Relaxed crystal structures

PtAu2ZrO5 (P4mm), relaxed in r2SCAN:
{"group": "P4mm", "cell": {"a": 4.011, "c": 8.826}, "sites": [["Pt", "1a", 0, 0, 0], ["Au", "2c", 0.5, 0, 0.2683], ["Zr", "1a", 0, 0, 0.5684], ["O", "1a", 0, 0, 0.7824], ["O", "2c", 0.5, 0, 0.0398], ["O", "2c", 0.5, 0, 0.5007]]}

PtAu2ZrO5 (C2), relaxed in r2SCAN:
{"group": "C2", "cell": {"a": 5.401, "b": 15.861, "c": 6.509, "beta": 107.18}, "sites": [["Pt", "2a", 0, 0.2, 0], ["Pt", "2a", 0, 0.3948, 0], ["Zr", "2a", 0, 0.5849, 0], ["Zr", "2a", 0, 0.8097, 0], ["Au", "2b", 0.5, -0.0147, 0.5], ["Au", "2b", 0.5, 0.1969, 0.5], ["Au", "2b", 0.5, 0.3973, 0.5], ["Au", "2b", 0.5, 0.6144, 0.5], ["O", "4c", 0.4179, 0.9901, 0.1778], ["O", "4c", 0.3863, 0.1979, 0.1653], ["O", "4c", 0.3753, 0.3933, 0.1785], ["O", "4c", 0.3807, 0.6123, 0.1737], ["O", "4c", 0.401, 0.7969, 0.1665]]}

PtAu2ZrO5 (P-1), relaxed in r2SCAN:
{"group": "P-1", "cell": {"a": 6.235, "b": 6.112, "c": 21.549, "alpha": 93.58, "beta": 81.82, "gamma": 118.83}, "sites": [["Zr", "2i", 0.2764, -0.038, 0.0623], ["Zr", "2i", 0.994, 0.3207, 0.0682], ["Zr", "2i", 0.6172, 0.5779, 0.0777], ["O", "2i", 0.6506, 0.1301, 0.0369], ["O", "2i", 0.9712, 0.6517, 0.032], ["O", "2i", 0.3212, 0.2957, 0.0189], ["O", "2i", 0.333, 0.254, 0.1271], ["O", "2i", 0.8743, 0.9513, 0.1041], ["O", "2i", 0.8101, 0.4545, 0.1315], ["O", "2i", 0.3268, 0.6856, 0.1034], ["Au", "2i", 0.2908, 0.2914, 0.2207], ["Au", "2i", 0.8103, 0.8984, 0.2053], ["Au", "2i", 0.7893, 0.3791, 0.221], ["Au", "2i", 0.2922, 0.7622, 0.2063], ["O", "2i", 0.2482, 0.3361, 0.3133], ["O", "2i", 0.7564, 0.8422, 0.3096], ["O", "2i", 0.7656, 0.3433, 0.3129], ["O", "2i", 0.2473, 0.8087, 0.3043], ["Pt", "2i", 0.4046, 0.6724, 0.3561], ["Pt", "2i", 0.9053, 0.6735, 0.3561], ["Pt", "2i", 0.9008, 0.169, 0.3581], ["O", "2i", 0.0336, -0.0047, 0.4044], ["O", "2i", 0.553, -0.0037, 0.404], ["O", "2i", 0.0515, 0.5061, 0.4023], ["O", "2i", 0.5653, 0.5334, 0.4053], ["Au", "1b", 0, 0, 0.5], ["Au", "1f", 0.5, 0, 0.5], ["Au", "1g", 0, 0.5, 0.5], ["Au", "1h", 0.5, 0.5, 0.5]]}

PtAu2ZrO5 (Pm), relaxed in r2SCAN:
{"group": "Pm", "cell": {"a": 4.707, "b": 3.195, "c": 63.323, "beta": 90.1}, "sites": [["Au", "1a", 0, 0, 0], ["Au", "1b", 0.6313, 0.5, 0.0402], ["Pt", "1a", 0.1342, 0, 0.0754], ["Pt", "1b", 0.639, 0.5, 0.1098], ["Pt", "1a", 0.1401, 0, 0.1442], ["Pt", "1b", 0.6412, 0.5, 0.1783], ["Zr", "1a", 0.1449, 0, 0.2157], ["Zr", "1b", 0.648, 0.5, 0.2553], ["Zr", "1a", 0.1489, 0, 0.2951], ["Zr", "1b", 0.6499, 0.5, 0.3348], ["Zr", "1a", 0.1508, 0, 0.3745], ["Zr", "1b", 0.6515, 0.5, 0.4143], ["Zr", "1a", 0.1524, 0, 0.454], ["Zr", "1b", 0.6511, 0.5, 0.4937], ["Pt", "1a", 0.1491, 0, 0.5311], ["Pt", "1b", 0.6495, 0.5, 0.5652], ["Pt", "1a", 0.15, 0, 0.5995], ["Pt", "1b", 0.6467, 0.5, 0.634], ["Au", "1a", 0.1452, 0, 0.6692], ["Au", "1b", 0.5162, 0.5, 0.7093], ["O", "1b", 0.0777, 0.5, 0.9811], ["O", "1a", 0.4704, 0, 0.0248], ["O", "1b", 0.9563, 0.5, 0.0197], ["O", "1b", 0.2757, 0.5, 0.0589], ["O", "1a", 0.7883, 0, 0.0573], ["O", "1a", 0.4856, 0, 0.0938], ["O", "1b", 0.9883, 0.5, 0.0917], ["O", "1b", 0.2898, 0.5, 0.128], ["O", "1a", 0.7902, 0, 0.1259], ["O", "1a", 0.4894, 0, 0.1624], ["O", "1b", 0.9928, 0.5, 0.1604], ["O", "1b", 0.3309, 0.5, 0.1997], ["O", "1a", 0.807, 0, 0.1936], ["O", "1a", 0.445, 0, 0.2404], ["O", "1b", 0.9489, 0.5, 0.2308], ["O", "1b", 0.3539, 0.5, 0.2802], ["O", "1a", 0.8531, 0, 0.2702], ["O", "1a", 0.4444, 0, 0.32], ["O", "1b", 0.9443, 0.5, 0.3099], ["O", "1b", 0.3561, 0.5, 0.3598], ["O", "1a", 0.8559, 0, 0.3496], ["O", "1a", 0.4463, 0, 0.3995], ["O", "1b", 0.9459, 0.5, 0.3893], ["O", "1b", 0.3569, 0.5, 0.4392], ["O", "1a", 0.8573, 0, 0.4291], ["O", "1a", 0.4545, 0, 0.4786], ["O", "1b", 0.9501, 0.5, 0.469], ["O", "1b", 0.3143, 0.5, 0.5157], ["O", "1a", 0.8379, 0, 0.5096], ["O", "1a", 0.5015, 0, 0.5489], ["O", "1b", 0.998, 0.5, 0.5469], ["O", "1b", 0.3005, 0.5, 0.5834], ["O", "1a", 0.8, 0, 0.5813], ["O", "1a", 0.5001, 0, 0.6177], ["O", "1b", 0.9973, 0.5, 0.6155], ["O", "1b", 0.3016, 0.5, 0.6521], ["O", "1a", 0.7889, 0, 0.6504], ["O", "1a", 0.4709, 0, 0.6896], ["O", "1b", 0.9848, 0.5, 0.6845], ["O", "1a", 0.5966, 0, 0.7282], ["Au", "1a", 0.5769, 0, 0.7624], ["Au", "1b", 0.0759, 0.5, 0.7633], ["Au", "1a", -0.0263, 0, 0.7998], ["Au", "1b", 0.4773, 0.5, 0.7991], ["Au", "1a", 0.3662, 0, 0.836], ["Au", "1b", -0.132, 0.5, 0.8365], ["Au", "1a", 0.7584, 0, 0.8729], ["Au", "1b", 0.2606, 0.5, 0.8734], ["Au", "1a", 0.1465, 0, 0.9102], ["Au", "1b", 0.6502, 0.5, 0.9097], ["Au", "1a", 0.5415, 0, 0.9461], ["Au", "1b", 0.0391, 0.5, 0.947]]}

PtAu2ZrO5 (P-1), relaxed in r2SCAN:
{"group": "P-1", "cell": {"a": 34.534, "b": 4.91, "c": 5.377, "alpha": 89.98, "beta": 90.42, "gamma": 90.05}, "sites": [["Zr", "2i", 0.0407, 0.0335, 0.1696], ["Zr", "2i", 0.0407, 0.4671, 0.6695], ["Zr", "2i", 0.1103, 0.9744, 0.6913], ["Zr", "2i", 0.1103, 0.5269, 0.1913], ["Pt", "2i", 0.1889, 0.0091, 1.0486], ["Pt", "2i", 0.1888, 0.4927, 0.5487], ["Pt", "2i", 0.2606, -0.0045, 0.4015], ["Pt", "2i", 0.2607, 0.5079, 0.8999], ["O", "2i", 0.0074, 0.2859, 0.3753], ["O", "2i", 0.0074, 0.2142, 0.8753], ["O", "2i", 0.0684, 0.7425, 0.3956], ["O", "2i", 0.0684, 0.7581, 0.8958], ["O", "2i", 0.0817, 0.2394, 0.4492], ["O", "2i", 0.0817, 0.2614, 0.9492], ["O", "2i", 0.1369, 0.658, 0.5319], ["O", "2i", 0.137, 0.8433, 1.0318], ["O", "2i", 0.1643, 0.3136, 0.2432], ["O", "2i", 0.1643, 0.1878, 0.7433], ["O", "2i", 0.2067, 0.6576, 0.8768], ["O", "2i", 0.2067, 0.8438, 0.3765], ["O", "2i", 0.2417, 0.3301, 0.5836], ["O", "2i", 0.2418, 0.1746, 0.085], ["O", "2i", 0.2783, 0.6804, 0.2138], ["O", "2i", 0.2779, 0.8241, 0.7138], ["O", "2i", 0.3164, 0.3489, 0.9378], ["O", "2i", 0.3159, 0.1603, 0.4393], ["Au", "2i", 0.3403, 0.0101, 0.7633], ["Au", "2i", 0.3388, 0.5057, 0.2655], ["O", "2i", 0.3622, 0.6771, 0.5832], ["O", "2i", 0.3643, 0.8336, 0.0788], ["Au", "2i", 0.4247, 0.6474, 0.5217], ["Au", "2i", 0.4243, 0.6418, 0.0182], ["Au", "2i", 0.404, 0.1622, 0.2798], ["Au", "2i", 0.4395, 0.1454, 0.7705], ["Au", "2i", 0.481, 0.0052, 0.2545], ["Au", "1h", 0.5, 0.5, 0.5], ["Au", "1e", 0.5, 0.5, 0]]}

PtAu2ZrO5 (Pm), relaxed in r2SCAN:
{"group": "Pm", "cell": {"a": 4.859, "b": 3.169, "c": 15.407, "beta": 89.77}, "sites": [["Pt", "1a", 0, 0, 0], ["Zr", "1b", 0.4945, 0.5, 0.1518], ["Zr", "1a", -0.0074, 0, 0.3117], ["Pt", "1b", 0.4904, 0.5, 0.4624], ["O", "1a", 0.707, 0, 0.9152], ["O", "1b", 0.1825, 0.5, 0.9421], ["O", "1a", 0.3004, 0, 0.0899], ["O", "1b", 0.8258, 0.5, 0.0607], ["O", "1b", 0.1875, 0.5, 0.2495], ["O", "1a", 0.689, 0, 0.214], ["O", "1a", 0.3458, 0, 0.3953], ["O", "1b", 0.8131, 0.5, 0.3783], ["O", "1b", 0.167, 0.5, 0.5303], ["O", "1a", 0.6501, 0, 0.5254], ["Au", "1a", 0.6768, 0, 0.6688], ["Au", "1b", 0.1801, 0.5, 0.6616], ["Au", "1a", 0.2027, 0, 0.8047], ["Au", "1b", 0.7014, 0.5, 0.8165]]}

PtAu2ZrO5 (Pmn21), relaxed in r2SCAN:
{"group": "Pmn2_1", "cell": {"a": 3.171, "b": 67.149, "c": 4.729}, "sites": [["Zr", "2a", 0, 0.0188, 0.152], ["Zr", "2a", 0, 0.9437, 0.1518], ["Zr", "2a", 0, 0.0938, 0.1518], ["Zr", "2a", 0, 0.8688, 0.1493], ["Pt", "2a", 0, 0.1665, 0.1467], ["Pt", "2a", 0, 0.8013, 0.1459], ["Pt", "2a", 0, 0.231, 0.1466], ["Pt", "2a", 0, 0.7367, 0.1456], ["O", "2a", 0, 0.0423, 0.4463], ["O", "2a", 0, 0.9952, 0.8581], ["O", "2a", 0, 0.9673, 0.4461], ["O", "2a", 0, 0.9203, 0.8569], ["O", "2a", 0, 0.1169, 0.453], ["O", "2a", 0, 0.0703, 0.8575], ["O", "2a", 0, 0.8921, 0.449], ["O", "2a", 0, 0.848, 0.8126], ["O", "2a", 0, 0.1832, 0.4987], ["O", "2a", 0, 0.1463, 0.8365], ["O", "2a", 0, 0.8184, 0.4948], ["O", "2a", 0, 0.7843, 0.7966], ["O", "2a", 0, 0.2486, 0.4855], ["O", "2a", 0, 0.2141, 0.7951], ["O", "2a", 0, 0.7539, 0.4944], ["O", "2a", 0, 0.718, 0.8213], ["O", "2a", 0, 0.2776, 0.8029], ["O", "2a", 0, 0.6802, 0.7478], ["O", "2a", 0, 0.6388, 0.3561], ["O", "2a", 0, 0.6019, 0.237], ["Au", "2a", 0, 0.301, 0.2997], ["Au", "2a", 0, 0.6596, 0.0522], ["Au", "2a", 0, 0.3799, 0.7963], ["Au", "2a", 0, 0.5698, 0.3213], ["Au", "2a", 0, 0.4309, 0.3159], ["Au", "2a", 0, 0.5346, 0.6741], ["Au", "2a", 0, 0.4649, 0.6791], ["Au", "2a", 0, 0.5005, 0.0451]]}

PtAu2ZrO5 (Pm), relaxed in r2SCAN:
{"group": "Pm", "cell": {"a": 4.747, "b": 3.173, "c": 68.259, "beta": 88.78}, "sites": [["Zr", "1a", 0.152, 0, 0.0184], ["Zr", "1b", 0.6632, 0.5, 0.9816], ["Zr", "1a", 0.1743, 0, 0.9448], ["Zr", "1b", 0.6405, 0.5, 0.0552], ["Zr", "1a", 0.1293, 0, 0.092], ["Zr", "1b", 0.6855, 0.5, 0.908], ["Zr", "1a", 0.1944, 0, 0.8712], ["Zr", "1b", 0.6157, 0.5, 0.1288], ["Pt", "1a", 0.1025, 0, 0.1633], ["Pt", "1b", 0.7023, 0.5, 0.8366], ["Pt", "1a", 0.2116, 0, 0.8051], ["Pt", "1b", 0.5921, 0.5, 0.1949], ["Pt", "1a", 0.0832, 0, 0.2266], ["Pt", "1b", 0.7176, 0.5, 0.7732], ["Pt", "1a", 0.2128, 0, 0.7412], ["Pt", "1b", 0.5724, 0.5, 0.2582], ["O", "1a", 0.4407, 0, 0.0414], ["O", "1b", 0.966, 0.5, 0.9586], ["O", "1a", 0.8639, 0, 0.9954], ["O", "1b", 0.3611, 0.5, 0.0046], ["O", "1a", 0.4631, 0, 0.9678], ["O", "1b", 0.9433, 0.5, 0.0322], ["O", "1a", 0.8853, 0, 0.9218], ["O", "1b", 0.3376, 0.5, 0.0782], ["O", "1a", 0.4248, 0, 0.1147], ["O", "1b", 0.9949, 0.5, 0.8853], ["O", "1a", 0.8411, 0, 0.069], ["O", "1b", 0.3831, 0.5, 0.9309], ["O", "1a", 0.488, 0, 0.894], ["O", "1b", 0.9233, 0.5, 0.106], ["O", "1a", 0.8631, 0, 0.8509], ["O", "1b", 0.2727, 0.5, 0.1491], ["O", "1a", 0.449, 0, 0.1797], ["O", "1b", 1.0586, 0.5, 0.8203], ["O", "1a", 0.7981, 0, 0.1436], ["O", "1b", 0.3854, 0.5, 0.8564], ["O", "1a", 0.5562, 0, 0.8218], ["O", "1b", 0.9455, 0.5, 0.1781], ["O", "1a", 0.879, 0, 0.7875], ["O", "1b", 0.2383, 0.5, 0.2116], ["O", "1a", 0.4165, 0, 0.2438], ["O", "1b", 0.9925, 0.5, 0.7508], ["O", "1a", 0.7373, 0, 0.21], ["O", "1b", 0.3662, 0.5, 0.7902], ["O", "1a", 0.5451, 0, 0.7603], ["O", "1b", 0.9261, 0.5, 0.2414], ["O", "1a", 0.7251, 0, 0.2723], ["O", "1b", 0.4358, 0.5, 0.7312], ["O", "1b", 0.2428, 0.5, 0.2766], ["O", "1b", 0.1612, 0.5, 0.3138], ["O", "1b", 0.7843, 0.5, 0.3523], ["O", "1b", 0.7911, 0.5, 0.3895], ["O", "1b", 0.4283, 0.5, 0.4269], ["O", "1b", 0.437, 0.5, 0.464], ["O", "1b", 1.0639, 0.5, 0.5023], ["O", "1b", 0.9838, 0.5, 0.5391], ["Au", "1a", 0.2162, 0, 0.2953], ["Au", "1b", 0.4684, 0.5, 0.3334], ["Au", "1a", 0.7879, 0, 0.3709], ["Au", "1b", 0.1097, 0.5, 0.4082], ["Au", "1a", 0.4325, 0, 0.4455], ["Au", "1b", 0.7534, 0.5, 0.4829], ["Au", "1a", 1.0232, 0, 0.5209], ["Au", "1b", 1.1233, 0.5, 0.568], ["Au", "1a", 0.9452, 0, 0.5991], ["Au", "1b", 0.4529, 0.5, 0.5994], ["Au", "1a", 0.2978, 0, 0.6338], ["Au", "1b", 0.7965, 0.5, 0.6332], ["Au", "1a", 0.6534, 0, 0.6678], ["Au", "1b", 0.1447, 0.5, 0.6676], ["Au", "1a", 0.987, 0, 0.7041], ["Au", "1b", 0.4905, 0.5, 0.7003]]}

PtAu2ZrO5 (Pmn21), relaxed in r2SCAN+rVV10:
{"group": "Pmn2_1", "cell": {"a": 3.167, "b": 66.397, "c": 4.692}, "sites": [["Zr", "2a", 0, 0.019, 0.152], ["Zr", "2a", 0, 0.943, 0.1517], ["Zr", "2a", 0, 0.095, 0.152], ["Zr", "2a", 0, 0.8671, 0.1492], ["Pt", "2a", 0, 0.1685, 0.1469], ["Pt", "2a", 0, 0.7989, 0.1464], ["Pt", "2a", 0, 0.2337, 0.147], ["Pt", "2a", 0, 0.7337, 0.1459], ["O", "2a", 0, 0.043, 0.4428], ["O", "2a", 0, 0.9949, 0.8618], ["O", "2a", 0, 0.9671, 0.4427], ["O", "2a", 0, 0.9191, 0.8602], ["O", "2a", 0, 0.1185, 0.4507], ["O", "2a", 0, 0.071, 0.8608], ["O", "2a", 0, 0.8908, 0.4467], ["O", "2a", 0, 0.8463, 0.8108], ["O", "2a", 0, 0.1853, 0.5013], ["O", "2a", 0, 0.1482, 0.8349], ["O", "2a", 0, 0.8161, 0.4975], ["O", "2a", 0, 0.7819, 0.795], ["O", "2a", 0, 0.2513, 0.4889], ["O", "2a", 0, 0.2167, 0.7935], ["O", "2a", 0, 0.7509, 0.4972], ["O", "2a", 0, 0.7152, 0.815], ["O", "2a", 0, 0.2809, 0.802], ["O", "2a", 0, 0.677, 0.747], ["O", "2a", 0, 0.639, 0.4102], ["O", "2a", 0, 0.6015, 0.3156], ["Au", "2a", 0, 0.3039, 0.2935], ["Au", "2a", 0, 0.6581, 0.0784], ["Au", "2a", 0, 0.38, 0.8643], ["Au", "2a", 0, 0.5699, 0.4502], ["Au", "2a", 0, 0.4304, 0.4428], ["Au", "2a", 0, 0.5348, 0.7986], ["Au", "2a", 0, 0.4649, 0.8019], ["Au", "2a", 0, 0.5004, 0.1709]]}

PtAu2ZrO5 (Pnma), relaxed in r2SCAN:
{"group": "Pnma", "cell": {"a": 12.257, "b": 3.1, "c": 12.629}, "sites": [["Pt", "4c", 0.0819, 0.25, 0.2269], ["Au", "4c", 0.3917, 0.25, 0.4819], ["Au", "4c", 0.4036, 0.25, 0.9672], ["Zr", "4c", 0.1678, 0.25, 0.7245], ["O", "4c", 0.2299, 0.25, 0.2881], ["O", "4c", 0.344, 0.25, 0.1165], ["O", "4c", 0.3572, 0.25, 0.6412], ["O", "4c", 0.4239, 0.25, 0.3215], ["O", "4c", 0.4724, 0.25, 0.8158]]}

Cu2PtZrO5 (Pnma), relaxed in r2SCAN:
{"group": "Pnma", "cell": {"a": 12.222, "b": 3.095, "c": 11.622}, "sites": [["Pt", "4c", 0.0789, 0.25, 0.23], ["Cu", "4c", 0.4023, 0.25, 0.4846], ["Cu", "4c", 0.4174, 0.25, 0.9711], ["Zr", "4c", 0.1709, 0.25, 0.7233], ["O", "4c", 0.2276, 0.25, 0.2982], ["O", "4c", 0.3414, 0.25, 0.1058], ["O", "4c", 0.3599, 0.25, 0.6365], ["O", "4c", 0.4226, 0.25, 0.3281], ["O", "4c", 0.4791, 0.25, 0.8248]]}

Cu2PtZrO5 (C2), relaxed in r2SCAN:
{"group": "C2", "cell": {"a": 5.34, "b": 15.836, "c": 6.142, "beta": 108.69}, "sites": [["Pt", "2a", 0, 0.2, 0], ["Pt", "2a", 0, 0.3952, 0], ["Zr", "2a", 0, 0.5845, 0], ["Zr", "2a", 0, 0.8095, 0], ["Cu", "2b", 0.5, -0.0177, 0.5], ["Cu", "2b", 0.5, 0.1916, 0.5], ["Cu", "2b", 0.5, 0.4069, 0.5], ["Cu", "2b", 0.5, 0.6168, 0.5], ["O", "4c", 0.4273, 0.9902, 0.194], ["O", "4c", 0.3965, 0.1973, 0.1821], ["O", "4c", 0.3866, 0.3935, 0.1939], ["O", "4c", 0.3889, 0.6125, 0.1887], ["O", "4c", 0.4096, 0.7971, 0.1818]]}

PtAu2ZrO5 (Pnma), relaxed in r2SCAN+rVV10:
{"group": "Pnma", "cell": {"a": 12.182, "b": 3.091, "c": 12.549}, "sites": [["Pt", "4c", 0.0805, 0.25, 0.2284], ["Au", "4c", 0.3908, 0.25, 0.4833], ["Au", "4c", 0.4031, 0.25, 0.9684], ["Zr", "4c", 0.1699, 0.25, 0.726], ["O", "4c", 0.2282, 0.25, 0.2919], ["O", "4c", 0.3407, 0.25, 0.1172], ["O", "4c", 0.3568, 0.25, 0.6432], ["O", "4c", 0.4229, 0.25, 0.3224], ["O", "4c", 0.4751, 0.25, 0.8172]]}
